Relaxed structures: P63/mmc InGaO3(11-20) on F-43m BeTe(110)

1 cell of InGaO3(11-20) on 3 of BeTe(110), with [1-100] along [001]; the film is strained by −0.4% and −1.9% in the plane and +1.4% along its normal. The learned potential PET-MAD placed the film on the substrate, for up to three pairs of terminations. DFT then relaxed up to 6 Å on each side of the interface, with the rest of the substrate held and the rest of the film rigid, and the same atoms of each slab alone.

The interface (30 Be, 22 Ga, 22 In, 66 O and 30 Te atoms), relaxed in r2SCAN+rVV10:
170
Lattice="0 5.6448 0 -11.9745 0 0 0 0 50.4" pbc="T T F"
Te -11.969 1.301 6.619
Te -7.978 1.301 6.619
Te -3.986 1.301 6.619
Be -9.974 2.413 7.26
Be -5.982 2.413 7.26
Be -1.991 2.413 7.26
Be -11.972 0.013 8.7
Be -7.981 0.013 8.7
Be -3.989 0.013 8.7
Te -9.976 4.237 8.783
Te -5.985 4.237 8.783
Te -1.993 4.237 8.783
Te -11.973 1.399 10.747
Te -7.981 1.399 10.747
Te -3.99 1.399 10.747
Be -9.977 2.812 10.774
Be -5.985 2.812 10.774
Be -1.994 2.812 10.774
Be -7.983 0 12.744
Be -3.992 0 12.744
Be 0 0 12.744
Te -9.979 4.234 12.744
Te -5.987 4.234 12.744
Te -1.996 4.234 12.744
Te -7.983 1.411 14.74
Te -3.992 1.411 14.74
Te 0 1.411 14.74
Be -9.979 2.822 14.74
Be -5.987 2.822 14.74
Be -1.996 2.822 14.74
Be -7.983 0 16.735
Be -3.992 0 16.735
Be 0 0 16.735
Te -9.979 4.234 16.735
Te -5.987 4.234 16.735
Te -1.996 4.234 16.735
Te -7.983 1.411 18.731
Te -3.992 1.411 18.731
Te 0 1.411 18.731
Be -9.979 2.822 18.731
Be -5.987 2.822 18.731
Be -1.996 2.822 18.731
Te -9.937 4.228 20.687
Te -5.987 4.247 20.727
Te -1.99 4.228 20.69
Be -11.942 5.59 20.705
Be -4.012 5.644 20.721
Be -7.946 0.046 20.818
Be -1.938 2.616 22.52
Be -9.937 2.715 22.583
Te -11.906 1.292 22.72
Te -4.023 1.435 22.692
Be -6.036 2.939 22.771
Te -7.924 1.433 22.902
Te -1.882 4.19 24.34
Te -9.861 4.102 24.468
Be -3.68 0.141 24.783
Te -5.89 4.44 24.788
Be -11.958 5.569 24.899
Be -7.402 0.651 25.624
O -3.306 0.911 26.021
O -0.062 0.417 26.37
O -6.512 1.568 26.57
O -8.54 0.284 26.661
In -7.957 3.512 26.709
Ga -4.716 1.566 26.898
In -2.01 3.384 26.878
Ga -10.342 5.624 26.934
O -4.046 3.167 27.397
O -10.138 3.912 27.441
O -0.614 2.666 28.345
O -6.527 4.358 28.388
In -7.323 0.686 28.532
In -1.112 0.657 28.479
O -2.419 4.714 28.509
O -4.711 0.673 28.592
O -8.469 2.441 28.59
Ga -10.438 2.635 28.637
Ga -4.557 4.462 28.572
O -10.684 0.788 28.664
O -2.51 1.61 30.143
Ga -4.446 1.654 30.224
In -7.479 3.508 30.201
In -1.554 3.533 30.202
O -4.45 3.58 30.235
O -8.517 5.407 30.168
O -6.404 1.655 30.272
O -10.5 3.485 30.282
Ga -10.441 5.381 30.261
O -0.416 5.364 30.282
O -10.478 0.666 31.905
In -7.485 0.702 31.905
O -4.491 0.737 31.905
In -1.497 0.701 31.904
Ga -10.479 2.568 31.905
O -8.528 2.581 31.905
O -0.456 2.609 31.905
O -2.54 4.44 31.904
O -6.443 4.468 31.906
Ga -4.491 4.478 31.905
O -6.443 1.645 33.59
O -2.54 1.617 33.588
Ga -4.491 1.655 33.589
O -10.478 3.488 33.589
In -7.485 3.524 33.589
In -1.497 3.524 33.588
O -4.491 3.559 33.589
Ga -10.479 5.391 33.589
O -8.528 5.403 33.589
O -0.456 5.431 33.589
O -10.478 0.666 35.273
In -7.485 0.702 35.273
O -4.491 0.737 35.273
In -1.497 0.701 35.273
Ga -10.479 2.568 35.273
O -8.528 2.581 35.273
O -0.456 2.609 35.273
O -2.54 4.44 35.272
O -6.443 4.468 35.274
Ga -4.491 4.478 35.273
O -6.443 1.645 36.958
O -2.54 1.617 36.956
Ga -4.491 1.655 36.957
O -10.478 3.488 36.957
In -7.485 3.524 36.957
In -1.497 3.524 36.957
O -4.491 3.559 36.958
Ga -10.479 5.391 36.957
O -8.528 5.403 36.957
O -0.456 5.431 36.957
O -10.478 0.666 38.641
In -7.485 0.702 38.641
O -4.491 0.737 38.642
In -1.497 0.701 38.641
Ga -10.479 2.568 38.641
O -8.528 2.581 38.641
O -0.456 2.609 38.641
O -2.54 4.44 38.64
O -6.443 4.468 38.642
Ga -4.491 4.478 38.641
O -2.551 1.611 40.295
Ga -4.505 1.7 40.284
O -10.407 3.438 40.343
In -7.542 3.534 40.301
In -1.554 3.512 40.305
O -4.421 3.608 40.343
Ga -10.492 5.346 40.284
O -8.539 5.432 40.296
O -6.45 1.674 40.354
O -0.463 5.375 40.352
O -0.452 2.447 41.831
O -6.44 4.597 41.83
O -10.366 0.566 41.981
O -4.376 0.835 41.982
Ga -10.457 2.45 42.001
Ga -4.472 4.596 42
In -7.56 0.708 42.108
In -1.574 0.692 42.107
O -8.492 2.598 42.099
O -2.505 4.445 42.1
Ga -4.444 1.986 43.486
Ga -10.431 5.059 43.487
In -1.139 3.484 43.566
In -7.129 3.562 43.566
O -2.564 1.914 43.733
O -10.799 3.247 43.657
O -4.813 3.797 43.655
O -8.552 5.131 43.733
O -6.315 1.637 43.759
O -0.328 5.408 43.76

The strained slab of P63/mmc InGaO3(11-20) alone (22 Ga, 22 In and 66 O atoms), relaxed in r2SCAN+rVV10:
110
Lattice="0 5.6448 0 -11.9745 0 0 0 0 30.24" pbc="T T F"
O -6.289 1.613 6.649
O -0.302 5.39 6.649
O -2.542 1.89 6.655
O -10.77 3.234 6.739
O -4.784 3.769 6.74
O -8.529 5.113 6.655
In -7.105 3.542 6.836
In -1.117 3.461 6.835
Ga -4.421 1.962 6.906
Ga -10.407 5.041 6.905
In -7.547 0.688 8.29
In -1.56 0.671 8.29
O -8.467 2.589 8.295
O -2.481 4.415 8.294
O -10.324 0.551 8.407
O -4.335 0.808 8.408
Ga -10.432 2.432 8.39
Ga -4.447 4.572 8.391
O -0.424 2.426 8.56
O -6.413 4.577 8.561
O -6.414 1.647 10.035
O -10.381 3.417 10.049
O -4.396 3.587 10.05
O -0.427 5.361 10.035
O -2.527 1.591 10.1
Ga -4.476 1.677 10.104
In -7.508 3.512 10.094
In -1.521 3.492 10.088
Ga -10.462 5.327 10.104
O -8.515 5.41 10.1
O -10.449 0.645 11.751
In -7.455 0.681 11.752
O -4.462 0.716 11.752
In -1.468 0.68 11.751
Ga -10.45 2.547 11.751
O -8.498 2.559 11.752
O -0.426 2.587 11.752
O -6.413 4.446 11.752
O -2.51 4.419 11.751
Ga -4.462 4.457 11.752
O -6.413 1.624 13.436
Ga -4.462 1.634 13.436
O -2.51 1.596 13.435
O -10.449 3.467 13.435
In -7.455 3.503 13.436
O -4.462 3.538 13.436
In -1.468 3.503 13.435
Ga -10.45 5.37 13.435
O -8.498 5.382 13.436
O -0.426 5.41 13.436
O -10.449 0.645 15.119
In -7.455 0.681 15.12
O -4.462 0.716 15.12
In -1.468 0.68 15.119
Ga -10.45 2.547 15.119
O -8.498 2.559 15.12
O -0.426 2.587 15.12
O -6.413 4.446 15.12
O -2.51 4.419 15.119
Ga -4.462 4.457 15.12
O -6.413 1.624 16.804
Ga -4.462 1.634 16.804
O -2.51 1.596 16.803
O -10.449 3.467 16.803
In -7.455 3.503 16.804
O -4.462 3.538 16.804
In -1.468 3.503 16.803
Ga -10.45 5.37 16.803
O -8.498 5.382 16.804
O -0.426 5.41 16.804
O -10.449 0.645 18.487
In -7.455 0.681 18.488
O -4.462 0.716 18.488
In -1.468 0.68 18.487
Ga -10.45 2.547 18.487
O -8.498 2.559 18.488
O -0.426 2.587 18.488
O -6.413 4.446 18.489
O -2.51 4.419 18.487
Ga -4.462 4.457 18.488
O -2.522 1.59 20.141
Ga -4.475 1.679 20.131
In -7.513 3.513 20.148
Ga -10.462 5.324 20.13
O -8.509 5.411 20.143
O -6.42 1.653 20.201
O -10.378 3.417 20.189
In -1.525 3.49 20.152
O -4.391 3.587 20.19
O -0.433 5.354 20.199
O -0.422 2.426 21.677
O -6.41 4.576 21.677
O -10.336 0.545 21.828
O -4.346 0.814 21.828
Ga -10.428 2.429 21.847
Ga -4.442 4.575 21.846
O -8.463 2.577 21.945
O -2.475 4.424 21.946
In -7.53 0.686 21.954
In -1.544 0.671 21.954
Ga -4.414 1.965 23.333
Ga -10.402 5.038 23.333
In -7.099 3.541 23.413
In -1.109 3.463 23.412
O -10.77 3.226 23.503
O -4.783 3.776 23.502
O -6.285 1.616 23.605
O -2.534 1.893 23.579
O -8.522 5.11 23.58
O -0.299 5.387 23.606
